Relaxed structures from a DFT study of one W atom on free-standing monolayer 1H-MoS2 with two S vacancies, one in each face and as close as they can be, at 6% biaxial tension

They can include metastable forms and reference structures, such as a clean host or a free molecule. Learned potentials proposed many of the starting structures, and made any amorphous part.

A slab (Mo27S52W, net moment 2 μB), relaxed in r2SCAN+rVV10:
80
Lattice="15.1323 8.7367 0 -15.1323 8.7367 0 0 0 17" pbc="T T F"
S 11.553 8.648 6.898
S -11.559 8.65 6.9
S -5.087 2.947 7.03
S 5.083 2.947 7.03
S -1.718 2.955 7.027
S 1.716 2.957 7.026
S -6.699 5.848 7.05
S 6.695 5.848 7.049
S -8.29 8.739 7.019
S 8.286 8.739 7.019
S -10.056 5.826 7.055
S -3.363 5.836 7.068
S -0.002 5.83 7.076
S 3.359 5.837 7.068
S 10.051 5.825 7.054
S -4.988 8.759 7.063
S -1.665 8.76 7.08
S 1.661 8.761 7.079
S 4.984 8.76 7.062
S -6.697 11.671 7.052
S -3.334 11.697 7.075
S -0.002 11.719 7.085
S 3.329 11.698 7.075
S 6.693 11.672 7.052
S -1.651 14.7 7.11
S 1.646 14.7 7.11
Mo -13.128 9.701 8.39
Mo 13.123 9.697 8.389
Mo -6.746 3.907 8.547
Mo 6.742 3.907 8.547
Mo -11.704 6.844 8.547
Mo -8.363 6.815 8.548
Mo 8.358 6.815 8.547
Mo 11.698 6.843 8.546
Mo -9.964 9.71 8.484
Mo 9.96 9.71 8.483
Mo -3.396 3.881 8.55
Mo 0 3.875 8.565
Mo 3.393 3.882 8.55
Mo -5.023 6.814 8.568
Mo -1.677 6.8 8.578
Mo 1.674 6.801 8.578
Mo 5.02 6.814 8.567
Mo -6.671 9.726 8.552
Mo -3.335 9.742 8.576
Mo -0.002 9.749 8.581
Mo 3.331 9.743 8.576
Mo 6.667 9.726 8.552
Mo -5.041 12.644 8.563
Mo 5.037 12.645 8.564
Mo -1.677 12.699 8.575
Mo 1.672 12.7 8.576
Mo -0.003 15.679 8.664
W -0.004 0.654 9.711
S -1.651 2.791 10.045
S 1.651 2.795 10.046
S -11.636 8.777 10.005
S -8.342 8.755 10.042
S 8.338 8.755 10.041
S 11.63 8.775 10.005
S -10.043 11.642 10.023
S 10.04 11.642 10.023
S -6.711 5.841 10.059
S -3.362 5.814 10.067
S -0.001 5.808 10.069
S 3.359 5.815 10.067
S 6.707 5.841 10.058
S -10.054 5.852 10.056
S 10.049 5.851 10.056
S -5.01 8.761 10.07
S -1.67 8.757 10.079
S 1.666 8.758 10.079
S 5.006 8.761 10.07
S -6.712 11.67 10.055
S -3.347 11.701 10.073
S -0.002 11.718 10.072
S 3.343 11.702 10.073
S 6.708 11.67 10.056
S -1.683 14.685 10.101
S 1.678 14.685 10.102

A slab (Mo27S52W), relaxed in r2SCAN+rVV10:
80
Lattice="15.1323 8.7367 0 -15.1323 8.7367 0 0 0 17" pbc="T T F"
S -5.053 2.917 7.005
S 5.051 2.917 7.006
S -1.673 2.977 6.981
S 1.671 2.977 6.982
S -10.053 5.803 7.015
S -6.721 5.825 7.009
S 6.719 5.825 7.009
S 10.051 5.803 7.015
S -3.375 5.854 7.004
S -0.001 5.866 7.015
S 3.373 5.853 7.004
S -11.718 8.696 6.982
S -8.377 8.732 7.004
S -5.045 8.737 7.009
S -1.686 8.741 7.009
S 1.683 8.741 7.009
S 5.043 8.737 7.009
S 8.375 8.732 7.003
S 11.717 8.697 6.982
S -6.729 11.644 7.009
S -3.383 11.624 7.004
S -0.001 11.64 7.006
S 3.38 11.624 7.004
S 6.726 11.643 7.009
S -1.745 14.535 6.98
S 1.743 14.536 6.981
Mo -1.835 1.06 8.509
Mo 1.835 1.059 8.51
Mo -6.729 3.884 8.51
Mo -3.379 3.921 8.494
Mo -0.001 3.938 8.506
Mo 3.377 3.921 8.495
Mo 6.727 3.885 8.51
Mo -11.722 6.767 8.506
Mo -8.389 6.792 8.516
Mo -5.048 6.804 8.513
Mo -1.689 6.813 8.516
Mo 1.687 6.813 8.516
Mo 5.045 6.804 8.513
Mo 8.387 6.792 8.515
Mo 11.721 6.767 8.505
Mo -10.048 9.701 8.496
Mo -6.718 9.705 8.514
Mo -3.37 9.701 8.514
Mo -0.001 9.704 8.511
Mo 3.368 9.701 8.513
Mo 6.716 9.705 8.513
Mo 10.047 9.702 8.495
Mo -5.058 12.605 8.516
Mo -1.708 12.587 8.495
Mo 1.706 12.588 8.496
Mo 5.055 12.605 8.516
Mo -0.002 15.352 8.506
W 0 17.47 9.774
S -5.054 2.917 9.997
S 5.052 2.917 9.997
S -1.688 2.96 10.014
S 1.686 2.96 10.015
S -10.061 5.808 10.017
S -6.72 5.821 10.016
S -3.373 5.841 10.015
S 3.371 5.841 10.015
S 6.718 5.822 10.015
S 10.059 5.809 10.017
S -0.001 5.857 10.017
S -11.726 8.717 10.016
S -8.389 8.736 10.015
S -5.045 8.736 10.02
S -1.683 8.744 10.016
S 1.681 8.744 10.016
S 5.043 8.737 10.019
S 8.387 8.736 10.015
S 11.725 8.718 10.015
S -6.733 11.645 10.016
S -3.374 11.633 10.015
S -0.001 11.639 9.997
S 3.371 11.633 10.015
S 6.73 11.644 10.016
S -1.722 14.532 10.014
S 1.719 14.533 10.015
